Relaxed structures from a DFT study of C2H5 adsorbed on W(110)

They can include metastable forms and reference structures, such as a clean host or a free molecule. Learned potentials proposed many of the starting structures, and made any amorphous part.

A slab (C2H5W64), relaxed in rev-vdW-DF2 with the first 32 atoms held:
71
Lattice="10.9878 0 0 -3.6626 10.3594 0 0 0 25" pbc="T T F"
W 0 0 6
W 2.747 0 6
W 5.494 0 6
W 8.241 0 6
W -0.916 2.59 6
W 1.831 2.59 6
W 4.578 2.59 6
W 7.325 2.59 6
W -1.831 5.18 6
W 0.916 5.18 6
W 3.663 5.18 6
W 6.41 5.18 6
W -2.747 7.769 6
W 0 7.769 6
W 2.747 7.769 6
W 5.494 7.769 6
W 0.916 1.295 8.243
W 3.663 1.295 8.243
W 6.41 1.295 8.243
W 9.156 1.295 8.243
W 0 3.885 8.243
W 2.747 3.885 8.243
W 5.494 3.885 8.243
W 8.241 3.885 8.243
W -0.916 6.475 8.243
W 1.831 6.475 8.243
W 4.578 6.475 8.243
W 7.325 6.475 8.243
W -1.831 9.064 8.243
W 0.916 9.064 8.243
W 3.663 9.064 8.243
W 6.41 9.064 8.243
W 2.737 0.004 10.495
W -0.911 2.591 10.488
W 1.831 2.601 10.481
W 4.578 2.587 10.492
W 7.323 2.591 10.489
W -1.83 5.18 10.487
W 0.916 5.181 10.486
W 3.663 5.179 10.494
W 6.412 5.181 10.492
W -0.007 7.775 10.488
W 2.746 7.769 10.486
W 5.483 7.766 10.481
W 8.234 7.777 10.495
W -3.655 10.354 10.491
W 1.831 10.358 10.487
W 4.579 10.355 10.488
W 3.675 1.302 12.647
W 9.105 1.331 12.644
W -0.921 6.453 12.634
W 7.322 6.46 12.647
W 0.934 9.077 12.634
W 0.896 1.294 12.683
W 6.402 1.301 12.664
W -0.005 3.862 12.661
W 2.735 3.88 12.655
W 5.488 3.889 12.662
W 8.233 3.89 12.664
W 1.826 6.478 12.651
W 4.579 6.487 12.655
W -1.828 9.062 12.738
W 3.682 9.077 12.661
W 6.404 9.083 12.683
C -3.062 9.934 14.425
H 0.578 0.676 14.72
H -1.217 8.63 14.668
H 6.881 9.588 14.72
C -2.026 9.202 15.269
H -2.478 8.409 15.88
H -1.429 9.892 15.881

A slab (C2H5W64), relaxed in rev-vdW-DF2 with the first 32 atoms held:
71
Lattice="10.9878 0 0 -3.6626 10.3594 0 0 0 25" pbc="T T F"
W 0 0 6
W 2.747 0 6
W 5.494 0 6
W 8.241 0 6
W -0.916 2.59 6
W 1.831 2.59 6
W 4.578 2.59 6
W 7.325 2.59 6
W -1.831 5.18 6
W 0.916 5.18 6
W 3.663 5.18 6
W 6.41 5.18 6
W -2.747 7.769 6
W 0 7.769 6
W 2.747 7.769 6
W 5.494 7.769 6
W 0.916 1.295 8.243
W 3.663 1.295 8.243
W 6.41 1.295 8.243
W 9.156 1.295 8.243
W 0 3.885 8.243
W 2.747 3.885 8.243
W 5.494 3.885 8.243
W 8.241 3.885 8.243
W -0.916 6.475 8.243
W 1.831 6.475 8.243
W 4.578 6.475 8.243
W 7.325 6.475 8.243
W -1.831 9.064 8.243
W 0.916 9.064 8.243
W 3.663 9.064 8.243
W 6.41 9.064 8.243
W 5.503 0.003 10.482
W 8.242 0 10.49
W -0.915 2.589 10.49
W 1.831 2.588 10.485
W 4.577 2.59 10.491
W 7.325 2.59 10.493
W 0.91 5.178 10.49
W 3.663 5.179 10.487
W 6.409 5.18 10.491
W 9.156 5.17 10.481
W -2.741 7.766 10.495
W -0.002 7.771 10.49
W 2.746 7.775 10.49
W 5.495 7.771 10.485
W -3.66 10.357 10.486
W -0.911 10.355 10.495
W 0.925 1.293 12.646
W 3.658 1.303 12.649
W 1.88 6.44 12.645
W 7.315 6.476 12.649
W 6.414 9.056 12.646
W 6.409 1.284 12.655
W 9.16 1.292 12.652
W 0.005 3.905 12.658
W 2.751 3.878 12.66
W 5.5 3.881 12.657
W 8.251 3.888 12.655
W -0.898 6.483 12.691
W 4.586 6.473 12.66
W 0.914 9.045 12.692
W -1.832 9.065 12.695
W 3.645 9.053 12.658
C -0.648 8.226 14.444
H -0.572 7.095 14.657
H 0.443 8.533 14.658
H -2.486 8.43 15.624
C -1.446 8.788 15.645
H -1.458 9.887 15.627
H -0.991 8.464 16.596

A slab (C2H5W64), relaxed in rev-vdW-DF2 with the first 32 atoms held:
71
Lattice="10.9878 0 0 -3.6626 10.3594 0 0 0 25" pbc="T T F"
W 0 0 6
W 2.747 0 6
W 5.494 0 6
W 8.241 0 6
W -0.916 2.59 6
W 1.831 2.59 6
W 4.578 2.59 6
W 7.325 2.59 6
W -1.831 5.18 6
W 0.916 5.18 6
W 3.663 5.18 6
W 6.41 5.18 6
W -2.747 7.769 6
W 0 7.769 6
W 2.747 7.769 6
W 5.494 7.769 6
W 0.916 1.295 8.243
W 3.663 1.295 8.243
W 6.41 1.295 8.243
W 9.156 1.295 8.243
W 0 3.885 8.243
W 2.747 3.885 8.243
W 5.494 3.885 8.243
W 8.241 3.885 8.243
W -0.916 6.475 8.243
W 1.831 6.475 8.243
W 4.578 6.475 8.243
W 7.325 6.475 8.243
W -1.831 9.064 8.243
W 0.916 9.064 8.243
W 3.663 9.064 8.243
W 6.41 9.064 8.243
W 0.001 0 10.49
W 2.749 0.001 10.486
W 5.493 0.001 10.491
W 8.243 0.003 10.496
W 1.821 2.595 10.496
W 4.578 2.589 10.484
W 7.323 2.59 10.489
W 10.069 2.59 10.49
W -1.826 5.173 10.492
W 0.916 5.176 10.492
W 3.659 5.183 10.492
W 6.408 5.177 10.484
W 0.002 7.772 10.491
W 2.744 7.779 10.482
W 5.491 7.769 10.493
W 8.236 7.771 10.483
W 8.231 3.891 12.64
W -0.963 6.518 12.636
W 4.584 6.473 12.642
W 0.916 1.277 12.653
W 3.662 1.285 12.661
W 6.407 1.294 12.655
W 9.158 1.301 12.654
W 2.787 3.842 12.662
W 5.483 3.886 12.66
W 1.795 6.481 12.686
W 7.322 6.475 12.66
W -1.837 9.071 12.661
W 0.909 9.053 12.663
W 3.657 9.059 12.658
W 6.406 9.071 12.661
W 0.015 3.899 12.753
C 1.549 4.743 14.381
H -0.602 3.948 14.676
H 2.49 4.208 14.746
H 1.751 5.834 14.679
C 0.377 4.247 15.23
H 0.644 3.356 15.812
H -0.006 5.042 15.887

A slab (C2H5W64), relaxed in rev-vdW-DF2 with the first 32 atoms held:
71
Lattice="10.9878 0 0 -3.6626 10.3594 0 0 0 25" pbc="T T F"
W 0 0 6
W 2.747 0 6
W 5.494 0 6
W 8.241 0 6
W -0.916 2.59 6
W 1.831 2.59 6
W 4.578 2.59 6
W 7.325 2.59 6
W -1.831 5.18 6
W 0.916 5.18 6
W 3.663 5.18 6
W 6.41 5.18 6
W -2.747 7.769 6
W 0 7.769 6
W 2.747 7.769 6
W 5.494 7.769 6
W 0.916 1.295 8.243
W 3.663 1.295 8.243
W 6.41 1.295 8.243
W 9.156 1.295 8.243
W 0 3.885 8.243
W 2.747 3.885 8.243
W 5.494 3.885 8.243
W 8.241 3.885 8.243
W -0.916 6.475 8.243
W 1.831 6.475 8.243
W 4.578 6.475 8.243
W 7.325 6.475 8.243
W -1.831 9.064 8.243
W 0.916 9.064 8.243
W 3.663 9.064 8.243
W 6.41 9.064 8.243
W 2.75 0.001 10.492
W 5.486 0.008 10.496
W 1.839 2.587 10.493
W 4.577 2.592 10.49
W 7.325 2.588 10.49
W 10.069 2.594 10.483
W -1.831 5.182 10.493
W 0.918 5.182 10.484
W 3.661 5.181 10.49
W 6.408 5.177 10.496
W -0.004 7.772 10.492
W 2.748 7.77 10.484
W 5.493 7.77 10.491
W 8.231 7.769 10.481
W 4.578 10.357 10.486
W 7.324 10.357 10.491
W 0.86 1.325 12.637
W 2.738 3.89 12.641
W -0.912 6.469 12.642
W 6.427 1.3 12.654
W 9.149 1.298 12.661
W -0.001 3.887 12.66
W 5.489 3.881 12.655
W 8.234 3.886 12.661
W 1.826 6.484 12.66
W 4.578 6.477 12.655
W 7.328 6.481 12.658
W 0.97 9.04 12.662
W -1.85 9.095 12.685
W 3.672 9.068 12.661
W 6.418 9.075 12.664
W 3.655 1.274 12.754
C -0.296 9.901 14.38
H 3.419 1.832 14.688
H 0.519 9.189 14.743
H -1.258 9.347 14.675
C 3.445 0.808 15.236
H 4.37 0.839 15.827
H 2.563 0.908 15.886

A slab (C2H5W64), relaxed in rev-vdW-DF2 with the first 32 atoms held:
71
Lattice="10.9878 0 0 -3.6626 10.3594 0 0 0 25" pbc="T T F"
W 0 0 6
W 2.747 0 6
W 5.494 0 6
W 8.241 0 6
W -0.916 2.59 6
W 1.831 2.59 6
W 4.578 2.59 6
W 7.325 2.59 6
W -1.831 5.18 6
W 0.916 5.18 6
W 3.663 5.18 6
W 6.41 5.18 6
W -2.747 7.769 6
W 0 7.769 6
W 2.747 7.769 6
W 5.494 7.769 6
W 0.916 1.295 8.243
W 3.663 1.295 8.243
W 6.41 1.295 8.243
W 9.156 1.295 8.243
W 0 3.885 8.243
W 2.747 3.885 8.243
W 5.494 3.885 8.243
W 8.241 3.885 8.243
W -0.916 6.475 8.243
W 1.831 6.475 8.243
W 4.578 6.475 8.243
W 7.325 6.475 8.243
W -1.831 9.064 8.243
W 0.916 9.064 8.243
W 3.663 9.064 8.243
W 6.41 9.064 8.243
W 2.745 0 10.49
W 8.242 -0.001 10.491
W 10.986 -0.001 10.486
W 1.836 2.589 10.483
W 4.581 2.591 10.493
W 7.328 2.58 10.482
W 10.07 2.587 10.491
W -1.831 5.183 10.492
W 0.911 5.186 10.493
W 3.664 5.182 10.484
W 6.414 5.176 10.493
W -2.737 7.765 10.496
W 0.003 7.77 10.49
W 2.749 7.769 10.49
W 5.494 7.771 10.484
W 1.829 10.357 10.496
W 0.047 3.842 12.637
W 5.488 3.887 12.642
W 1.841 6.468 12.641
W 0.922 1.289 12.661
W 3.666 1.289 12.661
W 6.415 1.301 12.658
W 9.164 1.307 12.664
W 2.75 3.885 12.66
W 8.277 3.878 12.686
W 4.589 6.473 12.66
W 7.285 6.517 12.662
W -1.832 9.083 12.653
W 0.914 9.059 12.654
W 3.665 9.065 12.655
W 6.41 9.074 12.661
W -0.931 6.461 12.753
C 8.523 5.615 14.382
H 8.323 4.524 14.678
H 7.581 6.146 14.747
H -0.318 6.424 14.679
C -1.293 6.112 15.231
H -1.564 7 15.818
H -0.904 5.317 15.883
